Relaxed structures from a DFT study of Se on Si's site at the quadruple Shockley stacking fault (4,4) on (0001) in SiC (P63mc); 4H polytype

They can include metastable forms, forms that only their symmetry keeps from distorting, and reference structures, such as a clean host or a free molecule. Many lattices were held, and may come from another functional. Learned potentials proposed many of the starting structures, and made any amorphous part.

A periodic cell with the fault and a point defect at one site (144 C, 1 Se and 143 Si atoms), relaxed in r2SCAN:
288
Lattice="9.2277 -5.3276 0 0 10.6552 0 0 0 30.1986" pbc="T T T"
Si 4.615 -2.665 0.006
Si 7.647 -2.641 0.006
Si 3.11 0.014 0.012
Si 6.156 0.004 0.003
Si 1.567 2.686 0.012
Si 0 5.329 0.006
Si 3.082 5.329 0.003
Si 1.537 7.942 0.006
Se 0.476 0.274 0.182
C 4.616 -2.665 1.903
C 7.691 -2.665 1.902
C 3.088 -0.008 1.908
C 6.156 -0.002 1.902
C 1.538 2.678 1.908
C 4.614 2.664 1.895
C 7.688 2.659 1.896
C 0 5.33 1.903
C 3.077 5.331 1.901
C 6.147 5.328 1.896
C 1.538 7.993 1.902
C 0.001 0 2.042
Si 4.626 -0.893 2.532
Si 7.691 -0.883 2.528
Si 3.078 1.777 2.524
Si 6.151 1.774 2.521
Si 9.222 1.778 2.526
Si 4.612 4.439 2.521
Si 7.652 4.417 2.528
Si 1.54 4.453 2.532
Si 3.082 7.102 2.528
Si 6.151 7.097 2.526
Si 1.581 -0.908 2.578
Si 0.004 1.823 2.578
C 6.153 -3.552 4.415
C 1.546 -0.893 4.443
C 4.618 -0.89 4.42
C 7.691 -0.887 4.417
C 0 1.785 4.443
C 3.076 1.776 4.414
C 6.151 1.776 4.412
C 1.538 4.444 4.42
C 4.614 4.439 4.412
C 7.688 4.439 4.419
C 0 7.105 4.415
C 3.077 7.104 4.416
Si 4.616 0.888 5.047
Si 7.688 0.89 5.047
Si 6.148 3.55 5.049
Si 3.077 3.553 5.047
Si 1.539 6.219 5.05
Si 4.615 6.213 5.047
Si 3.087 -1.781 5.061
Si 6.155 -1.777 5.05
Si 1.544 0.891 5.058
Si 9.224 3.548 5.054
Si 0.001 3.564 5.061
Si 7.685 6.214 5.054
C 3.079 -1.778 6.948
C 6.153 -1.776 6.942
C 1.539 0.889 6.945
C 4.614 0.888 6.94
C 7.689 0.888 6.94
C 0 3.556 6.948
C 3.075 3.552 6.94
C 6.15 3.551 6.941
C 9.227 3.552 6.943
C 1.538 6.217 6.942
C 4.614 6.215 6.94
C 7.689 6.215 6.943
Si 6.151 -3.552 7.567
Si 1.538 -0.889 7.568
Si 4.616 -0.888 7.568
Si 7.689 -0.886 7.569
Si -0.001 1.777 7.568
Si 3.077 1.777 7.568
Si 6.151 1.776 7.566
Si 1.539 4.442 7.568
Si 4.613 4.439 7.566
Si 7.688 4.439 7.568
Si -0.001 7.103 7.567
Si 3.077 7.102 7.569
C 6.151 -3.552 9.452
C 9.227 -3.552 9.453
C 1.537 -0.888 9.453
C 4.614 -0.887 9.453
C 7.689 -0.887 9.453
C 3.076 1.776 9.452
C 6.151 1.776 9.452
C 9.227 1.776 9.452
C 1.538 4.44 9.453
C 4.613 4.44 9.452
C 7.688 4.439 9.452
C 3.076 7.103 9.453
Si 9.226 -5.328 10.079
Si 4.613 -2.664 10.08
Si 7.688 -2.664 10.079
Si 3.075 0 10.079
Si 6.151 0.001 10.08
Si 1.537 2.664 10.079
Si 4.613 2.664 10.079
Si 7.689 2.663 10.079
Si -0.001 5.328 10.08
Si 3.076 5.327 10.08
Si 6.151 5.327 10.079
Si 1.537 7.991 10.079
C 9.226 -5.328 11.965
C 4.613 -2.664 11.965
C 7.689 -2.664 11.965
C 3.075 0 11.965
C 6.151 0 11.966
C 9.227 0 11.965
C 1.537 2.664 11.965
C 4.613 2.664 11.965
C 7.689 2.664 11.965
C 3.075 5.328 11.966
C 6.151 5.328 11.965
C 1.537 7.991 11.965
Si 7.688 -4.44 12.591
Si 3.075 -1.776 12.591
Si 6.151 -1.776 12.591
Si 9.227 -1.776 12.591
Si 1.537 0.888 12.591
Si 4.613 0.888 12.591
Si 7.689 0.888 12.591
Si 3.075 3.552 12.591
Si 6.151 3.552 12.591
Si 9.226 3.552 12.591
Si 1.537 6.216 12.591
Si 4.613 6.216 12.591
C 7.688 -4.44 14.476
C 3.074 -1.776 14.476
C 6.15 -1.776 14.476
C 9.226 -1.776 14.476
C 1.537 0.888 14.476
C 4.612 0.888 14.476
C 7.688 0.888 14.476
C 3.075 3.552 14.476
C 6.15 3.552 14.476
C 9.226 3.552 14.476
C 1.536 6.216 14.476
C 4.612 6.216 14.476
Si 6.15 -3.552 15.107
Si 9.226 -3.552 15.107
Si 1.536 -0.888 15.107
Si 4.612 -0.888 15.107
Si 7.688 -0.888 15.107
Si 3.074 1.776 15.107
Si 6.15 1.776 15.107
Si 9.226 1.776 15.107
Si 1.537 4.44 15.107
Si 4.612 4.44 15.107
Si 7.688 4.44 15.107
Si 3.074 7.104 15.107
C 9.226 -3.552 16.998
C 4.612 -0.888 16.998
C 7.688 -0.888 16.998
C 3.074 1.776 16.998
C 6.15 1.776 16.998
C 9.226 1.776 16.998
C 1.536 4.439 16.998
C 4.612 4.439 16.998
C 7.688 4.44 16.998
C 3.074 7.103 16.998
C 6.15 7.103 16.997
C 1.536 9.767 16.998
Si 6.15 -1.776 17.622
Si 9.226 -1.776 17.623
Si 1.536 0.888 17.623
Si 4.612 0.888 17.623
Si 7.688 0.888 17.622
Si 3.074 3.551 17.623
Si 6.15 3.552 17.623
Si 9.226 3.552 17.623
Si 1.536 6.215 17.622
Si 4.612 6.215 17.622
Si 7.688 6.215 17.623
Si 3.074 8.879 17.623
C 6.15 -1.777 19.507
C 9.226 -1.777 19.508
C 1.536 0.887 19.508
C 4.612 0.888 19.508
C 7.688 0.887 19.507
C 3.074 3.551 19.508
C 6.15 3.551 19.508
C 9.226 3.551 19.508
C 1.536 6.215 19.507
C 4.612 6.215 19.507
C 7.688 6.215 19.508
C 3.074 8.879 19.508
Si 7.688 -2.664 20.135
Si 3.074 -0.001 20.135
Si 6.15 -0.001 20.134
Si 9.225 0 20.134
Si 1.536 2.663 20.135
Si 4.612 2.663 20.135
Si 7.688 2.663 20.134
Si 3.074 5.327 20.134
Si 6.15 5.327 20.134
Si 9.226 5.327 20.135
Si 1.536 7.991 20.135
Si 4.612 7.991 20.134
C 7.688 -2.665 22.021
C 3.074 -0.001 22.021
C 6.15 -0.001 22.018
C 9.226 -0.001 22.02
C 1.536 2.663 22.021
C 4.612 2.663 22.021
C 7.688 2.662 22.019
C 3.074 5.327 22.018
C 6.15 5.327 22.019
C 9.226 5.327 22.021
C 1.536 7.99 22.021
C 4.612 7.99 22.02
Si 9.225 -3.553 22.647
Si 4.613 -0.889 22.645
Si 7.687 -0.888 22.646
Si 3.074 1.775 22.648
Si 6.15 1.774 22.646
Si 9.225 1.774 22.647
Si 1.537 4.44 22.645
Si 4.611 4.439 22.646
Si 7.687 4.438 22.645
Si 3.074 7.101 22.646
Si 6.149 7.102 22.647
Si 1.536 9.766 22.647
C 9.224 -3.553 24.534
C 4.615 -0.889 24.53
C 7.687 -0.888 24.531
C 3.074 1.775 24.534
C 6.15 1.772 24.53
C 9.225 1.774 24.532
C 1.537 4.441 24.53
C 4.61 4.439 24.53
C 7.684 4.436 24.528
C 3.075 7.101 24.531
C 6.149 7.102 24.532
C 1.536 9.764 24.534
Si 6.151 -1.778 25.165
Si 9.227 -1.771 25.157
Si 1.536 0.887 25.16
Si 4.614 0.885 25.165
Si 7.687 0.888 25.166
Si 6.145 3.548 25.163
Si 9.219 3.549 25.162
Si 3.074 3.553 25.165
Si 1.536 6.216 25.165
Si 4.612 6.213 25.166
Si 7.683 6.209 25.162
Si 3.08 8.876 25.157
C 3.086 -1.782 27.047
C 6.143 3.547 27.044
C 0 3.563 27.048
C 6.153 -1.778 27.058
C 1.534 0.885 27.06
C 4.613 0.883 27.056
C 7.688 0.888 27.059
C 9.217 3.548 27.051
C 3.072 3.553 27.056
C 1.537 6.217 27.058
C 4.613 6.213 27.059
C 7.682 6.208 27.051
Si 9.209 -3.545 27.629
Si 1.535 9.747 27.629
Si 4.619 -0.889 27.686
Si 7.688 -0.885 27.682
Si 3.081 1.778 27.679
Si 6.148 1.778 27.686
Si 9.225 1.777 27.686
Si 1.54 4.444 27.686
Si 4.615 4.435 27.686
Si 7.679 4.433 27.711
Si 3.078 7.1 27.682
Si 6.152 7.1 27.686
C 9.202 -3.394 29.496
C 7.612 4.394 29.54
C 1.662 9.665 29.496
C 4.636 -0.893 29.574
C 7.69 -0.878 29.572
C 3.092 1.785 29.559
C 6.15 1.763 29.573
C 9.221 1.772 29.574
C 4.602 4.444 29.573
C 1.545 4.46 29.575
C 3.085 7.098 29.572
C 6.146 7.099 29.574
Si 4.625 2.67 30.192
Si 7.682 2.688 30.188
Si 6.169 5.309 30.188

A periodic cell with the fault and a point defect at one site (144 C, 1 Se and 143 Si atoms), relaxed in r2SCAN:
288
Lattice="9.2277 -5.3276 0 0 10.6552 0 0 0 30.1986" pbc="T T T"
Si 7.67 -2.618 0.008
Si 3.124 -0.008 0.008
Si 6.151 -0.001 0.004
Si 9.225 0.004 0.004
Si 7.657 2.624 0.008
Si 1.555 2.709 0.008
Si 4.608 2.661 0.004
Si 3.075 5.327 0.005
Si 6.101 5.319 0.008
Si 1.567 7.952 0.007
Si 4.616 7.987 0.004
C 7.687 -2.659 1.902
C 3.079 -0.004 1.902
C 6.15 -0.001 1.902
C 9.226 0 1.901
C 1.536 2.668 1.902
C 4.611 2.662 1.901
C 7.683 2.66 1.902
C 3.074 5.327 1.902
C 6.145 5.324 1.902
C 1.54 7.987 1.902
C 4.613 7.99 1.901
C 9.225 5.326 2.085
Si 4.617 -0.892 2.53
Si 7.688 -0.884 2.53
Si 3.074 1.775 2.527
Si 6.145 1.772 2.53
Si 9.226 1.775 2.527
Si 1.536 4.444 2.53
Si 4.607 4.436 2.53
Si 3.078 7.1 2.529
Si 6.15 7.102 2.527
Si 9.226 -3.523 2.554
Si 7.662 4.424 2.554
Si 1.562 9.751 2.554
C 9.226 -3.541 4.433
C 4.614 -0.891 4.417
C 7.689 -0.887 4.417
C 3.073 1.774 4.414
C 6.147 1.774 4.417
C 9.225 1.776 4.414
C 1.535 4.441 4.417
C 4.61 4.437 4.417
C 7.677 4.432 4.434
C 3.076 7.102 4.417
C 6.151 7.102 4.414
C 1.547 9.76 4.433
Si 6.152 -1.777 5.048
Si 4.611 0.885 5.048
Si 7.687 0.888 5.048
Si 3.072 3.551 5.048
Si 1.537 6.216 5.048
Si 4.612 6.213 5.048
Si 9.226 -1.768 5.059
Si 1.538 0.888 5.052
Si 6.142 3.546 5.059
Si 9.226 3.549 5.052
Si 7.686 6.215 5.052
Si 3.082 8.874 5.058
C 6.151 -1.777 6.94
C 9.226 -1.773 6.947
C 1.536 0.887 6.942
C 4.611 0.886 6.94
C 7.687 0.888 6.94
C 6.146 3.549 6.947
C 3.073 3.551 6.94
C 9.225 3.55 6.943
C 1.536 6.216 6.94
C 4.613 6.213 6.94
C 7.687 6.214 6.942
C 3.078 8.876 6.947
Si 9.225 -3.552 7.566
Si 4.614 -0.89 7.568
Si 7.687 -0.887 7.568
Si 3.074 1.775 7.566
Si 6.148 1.773 7.568
Si 9.226 1.775 7.566
Si 1.537 4.441 7.568
Si 4.61 4.438 7.568
Si 7.686 4.438 7.567
Si 3.075 7.101 7.568
Si 6.15 7.102 7.566
Si 1.537 9.765 7.566
C 9.226 -3.553 9.452
C 4.613 -0.889 9.453
C 7.687 -0.888 9.453
C 3.074 1.775 9.452
C 6.149 1.774 9.453
C 9.225 1.775 9.452
C 1.536 4.439 9.453
C 4.611 4.439 9.453
C 7.687 4.438 9.452
C 3.074 7.102 9.453
C 6.15 7.103 9.452
C 1.536 9.766 9.452
Si 7.688 -2.665 10.078
Si 3.074 -0.001 10.078
Si 6.15 -0.001 10.081
Si 9.226 -0.001 10.079
Si 1.536 2.663 10.078
Si 4.612 2.663 10.079
Si 7.687 2.662 10.078
Si 3.074 5.327 10.081
Si 6.149 5.327 10.078
Si 9.226 5.327 10.078
Si 1.536 7.99 10.078
Si 4.612 7.99 10.079
C 7.688 -2.665 11.964
C 3.074 -0.001 11.964
C 6.15 -0.001 11.966
C 9.226 -0.001 11.965
C 1.537 2.663 11.964
C 4.612 2.663 11.965
C 7.688 2.663 11.964
C 3.074 5.327 11.966
C 6.15 5.327 11.964
C 9.226 5.327 11.964
C 1.536 7.991 11.964
C 4.612 7.991 11.965
Si 6.15 -1.777 12.591
Si 9.226 -1.777 12.59
Si 1.536 0.887 12.59
Si 4.612 0.887 12.591
Si 7.688 0.887 12.591
Si 3.074 3.551 12.591
Si 6.15 3.551 12.59
Si 9.226 3.551 12.59
Si 1.536 6.215 12.591
Si 4.612 6.215 12.591
Si 7.688 6.215 12.59
Si 3.074 8.879 12.59
C 3.075 -1.776 14.476
C 6.151 -1.776 14.476
C 9.227 -1.776 14.476
C 1.537 0.888 14.475
C 4.613 0.888 14.476
C 7.689 0.888 14.476
C 3.075 3.551 14.476
C 6.151 3.551 14.476
C 9.226 3.551 14.475
C 1.537 6.215 14.476
C 4.613 6.215 14.476
C 7.688 6.215 14.475
Si 6.151 -3.552 15.107
Si 9.227 -3.552 15.106
Si 4.613 -0.888 15.106
Si 7.689 -0.889 15.106
Si 3.074 1.775 15.107
Si 6.151 1.775 15.106
Si 9.227 1.776 15.107
Si 1.537 4.439 15.106
Si 4.613 4.439 15.106
Si 7.689 4.439 15.106
Si 3.075 7.103 15.106
Si 1.537 9.767 15.106
C 6.151 -3.552 16.997
C 1.537 -0.888 16.997
C 4.613 -0.888 16.997
C 7.689 -0.888 16.997
C -0.001 1.776 16.997
C 3.075 1.776 16.997
C 6.151 1.776 16.997
C 9.227 1.776 16.997
C 1.537 4.44 16.997
C 4.613 4.439 16.997
C 7.689 4.44 16.997
C 3.075 7.103 16.997
Si 7.689 -4.44 17.622
Si 3.075 -1.776 17.622
Si 6.151 -1.776 17.621
Si 1.537 0.888 17.622
Si 4.613 0.888 17.621
Si 7.689 0.888 17.621
Si -0.001 3.551 17.622
Si 3.075 3.551 17.621
Si 6.151 3.552 17.622
Si 1.537 6.216 17.621
Si 4.613 6.215 17.621
Si -0.001 8.879 17.622
C 7.69 -4.44 19.508
C 3.076 -1.776 19.507
C 6.151 -1.776 19.506
C 1.537 0.888 19.508
C 4.613 0.888 19.506
C 7.689 0.888 19.506
C -0.001 3.552 19.507
C 3.075 3.551 19.506
C 6.151 3.552 19.508
C 1.537 6.216 19.506
C 4.614 6.215 19.506
C 0 8.88 19.508
Si 4.614 -2.664 20.133
Si 7.689 -2.664 20.134
Si 0 0 20.135
Si 3.075 0 20.134
Si 6.151 0 20.131
Si 1.537 2.664 20.134
Si 4.613 2.663 20.133
Si 7.689 2.664 20.134
Si -0.001 5.328 20.133
Si 3.075 5.328 20.131
Si 6.151 5.328 20.134
Si 1.537 7.991 20.134
C 4.614 -2.664 22.019
C 7.689 -2.664 22.021
C -0.001 0 22.022
C 3.075 0 22.021
C 6.151 0 22.015
C 1.537 2.664 22.021
C 4.612 2.663 22.019
C 7.689 2.664 22.021
C -0.001 5.329 22.019
C 3.075 5.328 22.015
C 6.151 5.327 22.021
C 1.538 7.992 22.021
Si 6.152 -3.552 22.646
Si 1.538 -0.888 22.647
Si 4.615 -0.887 22.643
Si 7.688 -0.886 22.643
Si -0.001 1.776 22.647
Si 3.075 1.776 22.646
Si 6.15 1.774 22.643
Si 1.539 4.441 22.643
Si 4.611 4.44 22.643
Si 7.689 4.439 22.648
Si -0.001 7.104 22.646
Si 3.076 7.102 22.643
C 6.152 -3.553 24.534
C 9.227 -3.55 24.535
C 1.539 -0.89 24.535
C 4.618 -0.888 24.527
C 7.687 -0.885 24.527
C 3.074 1.775 24.533
C 6.149 1.772 24.527
C 9.227 1.777 24.533
C 1.539 4.443 24.527
C 4.608 4.44 24.527
C 7.687 4.438 24.535
C 3.077 7.1 24.527
Si 7.689 -4.44 25.166
Si 3.085 -1.782 25.152
Si 6.154 -1.776 25.163
Si 1.537 0.888 25.166
Si 4.611 0.886 25.163
Si 7.687 0.89 25.163
Si 6.141 3.546 25.152
Si -0.001 3.563 25.152
Si 3.072 3.551 25.163
Si 9.227 3.551 25.166
Si 1.538 6.218 25.163
Si 4.614 6.213 25.163
C 9.226 -1.752 27.034
C 6.129 3.539 27.034
C 3.095 8.867 27.034
C 6.157 -1.778 27.056
C 1.534 0.886 27.064
C 4.608 0.882 27.056
C 7.686 0.894 27.056
C 3.067 3.55 27.056
C 9.226 3.554 27.064
C 1.539 6.222 27.056
C 4.616 6.21 27.056
C 7.691 6.214 27.064
Si 9.226 -3.519 27.653
Si 4.621 -0.893 27.682
Si 7.688 -0.879 27.682
Si 3.073 1.775 27.687
Si 6.141 1.77 27.682
Si 9.226 1.776 27.687
Si 1.537 4.449 27.682
Si 4.603 4.434 27.682
Si 7.659 4.422 27.653
Si 3.083 7.098 27.683
Si 6.151 7.102 27.687
Si 1.566 9.75 27.653
C 9.226 -3.32 29.508
C 7.487 4.322 29.508
C 1.738 9.65 29.508
C 4.643 -0.897 29.57
C 7.679 -0.859 29.57
C 3.07 1.772 29.576
C 6.128 1.752 29.57
C 9.226 1.78 29.576
C 4.582 4.432 29.57
C 1.545 4.469 29.57
C 3.096 7.08 29.57
C 6.155 7.1 29.576
Se 0 0 30.182

A periodic cell with the fault and a point defect at one site (144 C, 1 Se and 143 Si atoms), relaxed in r2SCAN:
288
Lattice="9.2277 -5.3276 0 0 10.6552 0 0 0 30.1986" pbc="T T T"
Si 4.616 -2.664 0.005
Si 3.119 0.027 0.005
Si 6.154 -0.005 0.002
Si 7.686 2.628 0.011
Si 4.613 2.664 0.005
Si 3.074 5.322 0.003
Si 6.11 5.355 0.005
Si 1.543 7.956 0.011
Se 0.001 10.107 0.181
C 4.617 -2.664 1.902
C 7.687 -2.659 1.895
C 3.075 0.001 1.901
C 6.149 -0.001 1.901
C 1.541 2.668 1.895
C 4.612 2.663 1.902
C 7.678 2.658 1.907
C 0.001 5.328 1.894
C 3.079 5.326 1.901
C 6.154 5.329 1.901
C 1.551 7.986 1.907
C 0.001 0.001 2.041
Si 6.157 -3.546 2.525
Si 4.619 -0.891 2.527
Si 7.69 -0.885 2.52
Si 0.001 1.821 2.527
Si 3.072 1.781 2.525
Si 6.142 1.769 2.531
Si 1.539 4.442 2.52
Si 4.61 4.437 2.527
Si 0.001 7.102 2.523
Si 3.087 7.096 2.531
Si 7.652 4.414 2.577
Si 1.577 9.742 2.577
C 6.153 -3.552 4.414
C 1.547 -0.892 4.442
C 4.615 -0.889 4.415
C 7.691 -0.887 4.411
C 0 1.778 4.418
C 3.075 1.776 4.414
C 6.149 1.774 4.419
C 1.538 4.441 4.411
C 4.614 4.439 4.415
C 7.682 4.436 4.442
C 0.001 7.104 4.413
C 3.08 7.102 4.419
Si 6.155 -1.775 5.046
Si 4.612 0.886 5.049
Si 7.689 0.887 5.046
Si 0.001 3.556 5.048
Si 3.074 3.553 5.046
Si 1.54 6.215 5.046
Si 4.617 6.214 5.049
Si 7.689 -4.434 5.053
Si 3.087 -1.782 5.06
Si 1.54 0.893 5.053
Si 6.142 3.546 5.06
Si 0.001 8.873 5.058
C 7.691 -4.438 6.942
C 3.08 -1.777 6.947
C 6.153 -1.775 6.939
C 1.538 0.89 6.942
C 4.613 0.887 6.941
C 7.69 0.889 6.939
C 0.001 3.554 6.94
C 3.076 3.553 6.939
C 6.149 3.55 6.947
C 1.539 6.217 6.939
C 4.616 6.215 6.941
C 0.001 8.879 6.944
Si 6.152 -3.55 7.566
Si 1.54 -0.887 7.567
Si 4.616 -0.887 7.568
Si 7.69 -0.886 7.565
Si 0.001 1.778 7.566
Si 3.076 1.777 7.566
Si 6.151 1.774 7.567
Si 1.538 4.441 7.565
Si 4.612 4.44 7.568
Si 7.689 4.44 7.567
Si 0 7.103 7.566
Si 3.077 7.102 7.567
C 6.152 -3.55 9.451
C 1.539 -0.887 9.451
C 4.615 -0.887 9.452
C 7.69 -0.887 9.45
C 0.001 1.778 9.451
C 3.076 1.777 9.451
C 6.152 1.776 9.452
C 1.539 4.441 9.45
C 4.614 4.441 9.452
C 7.69 4.441 9.451
C 0.001 7.104 9.451
C 3.076 7.104 9.452
Si 4.614 -2.663 10.078
Si 7.69 -2.662 10.078
Si 0 0.002 10.078
Si 3.077 0.001 10.078
Si 6.153 0.001 10.079
Si 1.539 2.665 10.078
Si 4.614 2.665 10.078
Si 7.69 2.665 10.078
Si 0 5.328 10.078
Si 3.076 5.328 10.079
Si 6.152 5.329 10.078
Si 1.539 7.992 10.078
C 4.614 -2.663 11.964
C 7.69 -2.662 11.963
C 0 0.001 11.963
C 3.076 0.001 11.963
C 6.152 0.001 11.964
C 1.538 2.665 11.963
C 4.614 2.665 11.964
C 7.69 2.665 11.963
C 0 5.329 11.963
C 3.076 5.329 11.964
C 6.152 5.329 11.963
C 1.538 7.993 11.963
Si 7.69 -4.438 12.589
Si 3.076 -1.775 12.59
Si 6.152 -1.775 12.59
Si 1.538 0.889 12.59
Si 4.614 0.889 12.59
Si 7.69 0.889 12.59
Si 0 3.553 12.59
Si 3.076 3.553 12.59
Si 6.152 3.553 12.59
Si 1.538 6.217 12.59
Si 4.614 6.217 12.59
Si 0 8.881 12.59
C 7.69 -4.438 14.474
C 3.076 -1.774 14.474
C 6.152 -1.774 14.475
C 1.538 0.889 14.474
C 4.614 0.889 14.474
C 7.69 0.889 14.475
C 0 3.553 14.475
C 3.076 3.553 14.475
C 6.152 3.553 14.474
C 1.538 6.217 14.475
C 4.614 6.217 14.474
C 0 8.881 14.474
Si 6.152 -3.55 15.106
Si 1.538 -0.886 15.106
Si 4.614 -0.886 15.106
Si 7.69 -0.886 15.106
Si 0 1.777 15.106
Si 3.076 1.777 15.106
Si 6.152 1.777 15.106
Si 1.538 4.441 15.106
Si 4.614 4.441 15.106
Si 7.69 4.441 15.106
Si 0 7.105 15.106
Si 3.076 7.105 15.106
C 6.152 -3.55 16.996
C 1.538 -0.886 16.997
C 4.614 -0.886 16.996
C 7.69 -0.886 16.996
C 0 1.778 16.997
C 3.076 1.778 16.996
C 6.152 1.778 16.997
C 1.538 4.442 16.996
C 4.614 4.442 16.996
C 7.69 4.442 16.997
C 0 7.106 16.996
C 3.076 7.105 16.997
Si 7.69 -4.438 17.622
Si 3.076 -1.774 17.621
Si 6.152 -1.774 17.621
Si 1.538 0.89 17.622
Si 4.614 0.89 17.621
Si 7.69 0.89 17.621
Si 0 3.554 17.622
Si 3.076 3.554 17.621
Si 6.152 3.554 17.621
Si 1.538 6.218 17.621
Si 4.614 6.218 17.621
Si 0 8.881 17.622
C 7.69 -4.437 19.507
C 3.076 -1.774 19.507
C 6.152 -1.773 19.506
C 1.538 0.89 19.507
C 4.614 0.89 19.506
C 7.69 0.891 19.506
C 0 3.554 19.507
C 3.076 3.554 19.506
C 6.152 3.554 19.507
C 1.538 6.218 19.507
C 4.614 6.218 19.506
C 0 8.882 19.507
Si 4.614 -2.661 20.133
Si 7.69 -2.661 20.133
Si 0 0.002 20.134
Si 3.076 0.003 20.134
Si 6.152 0.003 20.132
Si 1.538 2.666 20.133
Si 4.614 2.666 20.133
Si 7.69 2.666 20.134
Si 0 5.33 20.134
Si 3.076 5.33 20.133
Si 6.152 5.33 20.134
Si 1.538 7.994 20.134
C 4.614 -2.661 22.019
C 7.69 -2.661 22.018
C 0 0.003 22.02
C 3.076 0.003 22.02
C 6.152 0.003 22.017
C 1.539 2.667 22.018
C 4.614 2.667 22.019
C 7.69 2.666 22.02
C 0 5.33 22.02
C 3.076 5.33 22.017
C 6.152 5.33 22.02
C 1.538 7.994 22.02
Si 6.152 -3.548 22.646
Si 1.539 -0.885 22.646
Si 4.615 -0.885 22.645
Si 7.689 -0.885 22.645
Si 0 1.78 22.644
Si 3.076 1.779 22.646
Si 6.151 1.777 22.644
Si 1.539 4.443 22.645
Si 4.613 4.443 22.645
Si 7.69 4.443 22.646
Si 0 7.106 22.647
Si 3.077 7.105 22.644
C 6.152 -3.548 24.531
C 1.539 -0.884 24.533
C 4.616 -0.885 24.53
C 7.688 -0.884 24.529
C 0 1.783 24.526
C 3.077 1.78 24.531
C 6.151 1.776 24.529
C 1.54 4.444 24.529
C 4.613 4.443 24.53
C 7.689 4.444 24.533
C 0 7.106 24.533
C 3.078 7.104 24.529
Si 7.692 -4.43 25.161
Si 3.081 -1.777 25.156
Si 6.154 -1.772 25.165
Si 1.536 0.898 25.161
Si 4.613 0.89 25.164
Si 7.688 0.89 25.164
Si 0 3.56 25.162
Si 3.075 3.555 25.165
Si 6.147 3.551 25.156
Si 1.54 6.218 25.164
Si 4.616 6.218 25.164
Si 0 8.882 25.159
C 3.086 -1.782 27.047
C 6.142 3.546 27.046
C 0 3.562 27.042
C 7.692 -4.428 27.05
C 6.154 -1.773 27.058
C 1.536 0.9 27.05
C 4.612 0.888 27.057
C 7.687 0.892 27.055
C 3.074 3.554 27.058
C 1.541 6.219 27.055
C 4.617 6.216 27.057
C 0 8.885 27.059
Si 1.554 -0.874 27.628
Si 7.675 4.454 27.628
Si 6.155 -3.549 27.685
Si 4.618 -0.887 27.681
Si 7.695 -0.886 27.685
Si 0 1.789 27.711
Si 3.074 1.778 27.685
Si 6.149 1.772 27.685
Si 1.534 4.442 27.685
Si 4.611 4.441 27.681
Si 0 7.099 27.678
Si 3.079 7.1 27.685
C 1.689 -0.944 29.495
C 0 1.865 29.54
C 7.54 4.384 29.495
C 6.153 -3.543 29.573
C 4.623 -0.892 29.571
C 7.681 -0.879 29.572
C 3.076 1.785 29.573
C 6.138 1.76 29.573
C 1.548 4.449 29.572
C 4.606 4.435 29.572
C 0.001 7.087 29.558
C 3.091 7.087 29.573
Si 7.715 -2.669 30.187
Si 1.514 2.659 30.187
Si 0.001 5.315 30.191
